Relaxed point defects in BaMgSb (P4/nmm)

Each is one defect in a periodic cell, named by the atoms that it adds and removes. Nearby atoms may have rearranged, and its site needn't be the most stable one. Unless it was free, the lattice is the bulk crystal's, which may come from another functional.

One Ba vacancy (Ba15Mg16Sb16, net moment 11.8 μB), relaxed in r2SCAN:
47
Lattice="0 -9.5802 8.6101 -9.5802 0 8.6101 -19.1605 -19.1605 17.2202" pbc="T T T"
Ba -3.593 -3.593 5.551
Sb -5.97 -5.97 6.912
Mg -6.031 -8.383 8.532
Mg -8.383 -6.031 8.532
Sb -8.383 -8.383 10.288
Sb -3.598 -8.383 10.308
Sb -8.383 -3.598 10.308
Ba -10.772 -10.772 11.636
Ba -5.994 -10.772 11.636
Ba -10.772 -5.994 11.636
Ba -13.173 -13.173 14.162
Ba -8.383 -13.115 14.21
Ba -13.115 -8.383 14.21
Ba -8.383 -8.383 14.169
Sb -10.796 -15.55 15.522
Sb -15.55 -10.796 15.522
Sb -15.578 -15.578 15.551
Sb -10.768 -10.768 15.551
Mg -10.734 -17.963 17.142
Mg -17.963 -10.734 17.142
Mg -13.179 -15.559 17.223
Mg -15.559 -13.179 17.223
Mg -10.786 -13.167 17.223
Mg -13.167 -10.786 17.223
Mg -15.567 -17.963 17.253
Mg -17.963 -15.567 17.253
Sb -17.963 -17.963 18.939
Sb -13.168 -17.963 18.918
Sb -17.963 -13.168 18.918
Sb -13.173 -13.173 18.933
Ba -20.379 -20.379 20.268
Ba -15.547 -20.379 20.268
Ba -20.379 -15.547 20.268
Ba -15.547 -15.547 20.268
Ba -17.963 -22.811 22.82
Ba -22.811 -17.963 22.82
Sb -20.376 -20.376 24.133
Sb -20.348 -25.158 24.161
Sb -25.158 -20.348 24.161
Mg -22.747 -25.14 25.833
Mg -20.367 -22.759 25.833
Mg -25.14 -22.747 25.833
Mg -22.759 -20.367 25.833
Mg -20.359 -27.543 25.863
Mg -27.543 -20.359 25.863
Sb -22.753 -22.753 27.543
Ba -25.154 -25.154 28.856

One Mg vacancy (Ba16Mg15Sb16, net moment 12.9 μB), relaxed in r2SCAN:
47
Lattice="0 -9.5802 8.6101 -9.5802 0 8.6101 -19.1605 -19.1605 17.2202" pbc="T T T"
Ba -3.608 -3.621 5.552
Sb -5.988 -6.023 6.884
Mg -5.988 -8.383 8.61
Mg -1.227 -8.383 8.632
Mg -8.376 -5.994 8.61
Mg -3.599 -5.994 8.61
Mg -5.988 -3.622 8.588
Sb -8.348 -8.383 10.336
Sb -3.628 -8.383 10.336
Sb -8.383 -3.587 10.317
Ba -10.749 -10.762 11.669
Ba -5.988 -10.79 11.676
Ba -10.749 -6.003 11.669
Ba -8.367 -13.202 14.162
Ba -13.189 -13.144 14.162
Ba -13.16 -8.383 14.154
Ba -8.274 -8.383 14.316
Sb -10.783 -15.568 15.513
Sb -15.568 -15.455 15.508
Sb -10.773 -10.778 15.513
Sb -15.568 -10.743 15.494
Mg -10.748 -17.963 17.242
Mg -17.914 -15.617 17.22
Mg -13.222 -15.617 17.22
Mg -10.778 -13.173 17.22
Mg -15.568 -13.143 17.198
Mg -17.956 -10.771 17.22
Mg -13.179 -10.771 17.22
Sb -18.076 -17.963 18.933
Sb -13.06 -17.963 18.933
Sb -17.963 -13.178 18.927
Sb -13.173 -13.178 18.927
Ba -15.568 -20.249 20.124
Ba -15.568 -15.677 20.124
Ba -20.387 -20.342 20.279
Ba -20.387 -15.584 20.279
Ba -17.947 -22.724 22.772
Ba -17.975 -17.963 22.765
Ba -22.862 -17.963 22.926
Sb -20.353 -25.148 24.123
Sb -25.148 -20.471 24.118
Sb -20.363 -20.358 24.123
Mg -20.358 -22.753 25.83
Mg -27.494 -20.309 25.83
Mg -22.802 -20.309 25.83
Sb -22.753 -22.748 27.537
Ba -25.148 -25.136 28.896

One Sb vacancy (Ba16Mg16Sb15, net moment 15.3 μB), relaxed in r2SCAN:
47
Lattice="0 -9.5802 8.6101 -9.5802 0 8.6101 -19.1605 -19.1605 17.2202" pbc="T T T"
Ba -3.593 -3.593 5.599
Sb -5.972 -5.972 7.015
Mg -5.96 -8.383 8.705
Mg -8.383 -5.96 8.705
Sb -8.383 -8.383 10.367
Sb -3.56 -8.383 10.375
Sb -8.383 -3.56 10.375
Ba -10.778 -10.778 11.672
Ba -5.987 -10.778 11.672
Ba -10.778 -5.987 11.672
Ba -13.173 -13.173 14.209
Ba -8.383 -13.161 14.25
Ba -13.161 -8.383 14.25
Ba -8.383 -8.383 14.253
Sb -15.559 -15.559 15.511
Sb -10.787 -10.787 15.511
Sb -10.794 -15.552 15.625
Sb -15.552 -10.794 15.625
Mg -10.806 -17.963 17.316
Mg -13.222 -15.582 17.278
Mg -15.582 -13.222 17.278
Mg -10.764 -13.124 17.278
Mg -17.963 -10.806 17.316
Mg -13.124 -10.764 17.278
Mg -15.775 -17.963 17.354
Mg -17.963 -15.775 17.354
Sb -13.205 -17.963 18.985
Sb -17.963 -13.205 18.985
Sb -13.173 -13.173 18.991
Ba -20.321 -20.321 20.337
Ba -15.605 -20.321 20.337
Ba -20.321 -15.605 20.337
Ba -15.605 -15.605 20.337
Ba -17.963 -22.765 22.86
Ba -22.765 -17.963 22.86
Ba -17.963 -17.963 23.023
Sb -20.367 -25.139 24.121
Sb -25.139 -20.367 24.121
Sb -20.374 -20.374 24.235
Mg -22.704 -25.162 25.888
Mg -20.344 -22.802 25.888
Mg -25.162 -22.704 25.888
Mg -22.802 -20.344 25.888
Mg -20.151 -27.543 25.964
Mg -27.543 -20.151 25.964
Sb -22.753 -22.753 27.601
Ba -25.148 -25.148 28.893
